Relaxed surfaces of SbInO4 (P21/c)

Miller indices refer to the conventional cell with roughly a = 6.5 Å, b = 4.8 Å, c = 5.6 Å, beta = 123.5°. A slab's termination, or an adsorbate's site, needn't be the most stable one. Unless it was free, the lattice is the bulk crystal's, which may come from another functional.

A (011) slab (8 In, 32 O and 8 Sb atoms), relaxed in r2SCAN+rVV10:
48
Lattice="6.4598 0 0 3.1779 6.7114 0 0 0 27.1124" pbc="T T F"
O 9.482 6.488 7.111
O 3.393 0.216 7.196
In 1.599 0.073 8.193
O 1.484 2.26 8.253
O 4.995 4.62 8.292
Sb 4.887 0.059 8.364
O 4.974 2.125 8.38
In 3.234 3.455 8.613
O 7.913 4.725 8.616
Sb 6.442 3.406 8.706
O 6.394 0.094 9.684
O 3.375 0.184 9.805
O 6.382 3.315 10.625
O 3.375 3.543 10.696
In 0.064 0.124 11.758
Sb 3.286 0.12 11.765
O 1.795 1.379 11.776
O 4.982 5.456 11.765
O 7.965 5.59 11.931
O 4.77 1.48 11.989
In 1.658 3.48 12.037
Sb 4.859 3.473 11.98
O 6.358 3.428 13.208
O 3.392 3.598 13.311
O 3.172 0.049 13.801
O 0.206 0.218 13.904
Sb 1.704 0.173 15.132
In 4.906 0.166 15.075
O 1.794 2.166 15.124
O 8.236 4.768 15.181
O 4.769 2.268 15.337
Sb 3.278 3.526 15.347
O 4.759 4.902 15.347
In 6.5 3.522 15.354
O 3.189 0.103 16.416
O 0.182 0.332 16.487
O 3.189 3.463 17.308
O 6.63 3.553 17.429
Sb 0.122 0.241 18.407
In 3.33 0.191 18.5
O 8.289 5.633 18.496
O 1.59 1.522 18.733
Sb 8.137 3.587 18.748
O 4.747 5.738 18.82
O 5.08 1.387 18.86
In 4.965 3.574 18.92
O 3.171 3.43 19.917
O 6.72 3.87 20.001

A (001) slab (6 In, 24 O and 6 Sb atoms), relaxed in r2SCAN+rVV10:
36
Lattice="4.7866 0 0 0 6.4598 0 0 0 27.9643" pbc="T T F"
O 1.818 3.049 7.004
O 1.498 0.138 7.138
In 2.265 4.833 7.991
Sb 2.301 1.577 8.125
O 3.4 0.082 8.838
O 3.457 3.072 8.953
O 0.836 4.657 9.536
O 1.055 1.689 9.635
In 4.749 6.392 10.447
Sb 4.745 3.177 10.457
O 3.714 4.666 11.333
O 3.91 1.666 11.366
O 1.307 3.281 11.942
O 1.534 6.262 11.87
In 2.355 1.536 12.805
Sb 2.352 4.766 12.806
O 3.186 3.27 13.729
O 3.388 6.25 13.687
O 0.793 1.393 14.235
O 0.995 4.873 14.278
In 4.748 3.127 15.159
Sb 4.746 6.357 15.158
O 3.701 1.382 16.023
O 3.927 4.86 16.095
O 1.517 2.997 16.598
O 1.321 6.457 16.632
Sb 2.351 1.486 17.507
In 2.356 4.73 17.517
O 3.449 2.974 18.329
O 3.23 0.006 18.429
O 1.064 1.591 19.011
O 1.007 4.581 19.126
Sb 4.694 3.086 19.839
In 4.658 6.29 19.973
O 3.892 4.525 20.827
O 4.211 1.614 20.96

A (011) slab (12 In, 48 O and 12 Sb atoms), relaxed in r2SCAN+rVV10 with the first 24 atoms held:
72
Lattice="6.4598 0 0 3.1779 6.7114 0 0 0 33.8228" pbc="T T F"
O 3.179 0.065 13.88
O 0.196 0.242 13.993
O 1.796 2.175 15.148
O 8.245 4.769 15.145
Sb 1.693 0.175 15.234
In 4.923 0.175 15.234
Sb 3.282 3.53 15.234
In 6.512 3.53 15.234
O 4.779 2.291 15.322
O 4.768 4.885 15.32
O 3.19 0.107 16.474
O 0.207 0.284 16.587
O 3.179 3.479 17.236
O 6.656 3.655 17.348
O 5.067 1.472 18.5
O 8.255 5.589 18.503
In 3.334 0.233 18.589
Sb 6.564 0.233 18.589
In 4.923 3.588 18.589
Sb 8.153 3.588 18.589
O 1.59 1.588 18.675
O 4.779 5.705 18.678
O 3.19 3.521 19.829
O 6.666 3.698 19.942
O 9.489 6.441 7.189
O 3.398 0.207 7.253
O 1.49 2.275 8.184
O 5.007 4.624 8.249
In 1.607 0.082 8.264
Sb 4.888 0.062 8.43
O 4.975 2.126 8.356
In 3.239 3.477 8.545
Sb 6.445 3.406 8.663
O 7.914 4.726 8.671
O 6.395 0.141 9.75
O 3.37 0.189 9.864
O 6.375 3.31 10.581
O 3.386 3.542 10.636
Sb 3.283 0.126 11.843
In 6.52 0.142 11.845
O 1.794 1.387 11.823
O 4.975 5.461 11.788
In 1.659 3.494 11.945
Sb 4.861 3.475 11.924
O 4.764 1.492 12.003
O 7.968 5.596 11.96
O 6.369 3.422 13.137
O 3.384 3.603 13.243
O 6.462 0.159 20.579
O 3.477 0.34 20.686
O 5.082 2.271 21.819
In 1.727 0.269 21.878
Sb 4.984 0.288 21.899
O 5.055 4.878 21.863
O 1.592 2.376 22
In 3.326 3.621 21.978
Sb 6.562 3.637 21.98
O 8.048 5.014 22.035
O 6.459 0.221 23.187
O 3.471 0.453 23.242
O 6.476 3.573 23.958
O 3.45 3.622 24.073
Sb 3.401 0.357 25.16
O 5.11 5.748 25.152
In 0.147 0.286 25.277
Sb 4.958 3.701 25.393
O 4.871 1.637 25.467
O 1.896 1.488 25.639
In 1.779 3.681 25.559
O 8.017 5.85 25.573
O 6.448 3.556 26.57
O 3.535 4.033 26.634
